Relaxed structures: Al0.25Ga0.75As/In0.4375Al0.125Ga0.4375P on GaAs(001)

Each layer is strained to the substrate's lattice, and an alloy is one quasirandom cell.

A superlattice of the two layers (Al10As24Ga26In12P24), relaxed in r2SCAN:
96
Lattice="7.9917 0 0 0 7.9917 0 0 0 33.8166" pbc="T T T"
Al 0.021 7.973 0.728
Ga 3.981 7.972 0.732
Ga 0.019 4.01 0.778
Ga 3.979 4.009 0.778
As 5.998 7.967 2.127
As 2 3.996 2.203
As 5.994 4.015 2.161
As 1.996 7.988 2.165
Ga 5.994 1.989 3.538
Al 2.001 1.987 3.575
Al 2.001 6.001 3.58
Ga 5.993 5.999 3.577
As 4.006 1.995 4.969
As 7.985 1.994 4.968
As 0 5.997 4.98
As 3.999 5.996 4.982
Ga 4.004 0.001 6.384
Ga 7.986 0.001 6.385
Ga 4.004 3.994 6.383
Ga 7.987 3.994 6.384
As 1.999 0.004 7.784
As 5.995 0 7.792
As 2.001 3.993 7.791
As 5.994 3.995 7.798
Al 1.998 1.994 9.195
Ga 5.994 1.993 9.2
Ga 1.999 5.998 9.193
Ga 5.995 5.998 9.198
As 0.002 1.984 10.599
As 3.996 1.986 10.6
As 3.999 6.006 10.606
As 7.991 6.008 10.605
Ga 4.002 0.004 12.038
Al 7.99 0.005 12.033
Ga 4 3.993 11.986
Ga 7.99 3.994 11.98
As 1.995 0.005 13.448
As 1.997 3.994 13.376
As 5.996 3.988 13.388
As 5.999 0.01 13.461
Al 1.994 2.032 14.819
Al 1.994 5.964 14.806
Ga 5.996 5.962 14.818
Ga 5.996 2.033 14.86
As 3.973 2.085 16.235
As 0.006 5.897 16.21
As 3.99 5.912 16.195
As 0.024 2.097 16.251
Ga 3.982 4.019 17.712
Al 0.013 4.018 17.75
In 0.022 7.974 17.754
In 3.977 7.975 17.751
P 5.975 4.001 19.004
P 2.019 4.087 19.085
P 5.993 0.007 19.224
P 2.002 7.895 19.304
In 2.021 2.053 20.625
In 5.961 2.066 20.638
Ga 2.02 5.936 20.603
In 5.966 5.936 20.634
P 0.112 5.879 21.986
P 0 2.109 22.11
P 3.878 5.974 22.082
P 3.985 2.001 22.205
Ga 0.04 4.031 23.435
Ga 3.96 4.022 23.443
In 0.03 7.955 23.439
Ga 3.949 7.951 23.463
P 5.996 4.108 24.678
P 2 3.999 24.791
P 5.891 7.886 24.814
P 2.084 0.002 24.923
Al 5.975 5.944 26.144
Ga 2.016 2.052 26.169
In 5.977 2.052 26.158
Ga 2.016 5.946 26.155
P 0 5.894 27.43
P 3.994 5.878 27.469
P 0.112 2.093 27.552
P 3.885 2.11 27.589
Al 0.034 4.035 28.901
Ga 3.952 4.037 28.941
In 0.044 7.95 28.911
In 3.953 7.951 28.921
P 6 4.005 30.167
P 1.985 4.115 30.305
P 5.997 0.003 30.355
P 1.996 7.873 30.49
In 1.995 2.044 31.787
In 5.995 2.055 31.781
Ga 1.998 5.947 31.829
In 5.997 5.947 31.79
P 0.09 5.966 33.24
P 3.911 5.964 33.235
P 3.997 2.019 33.311
P 7.99 2.018 33.319
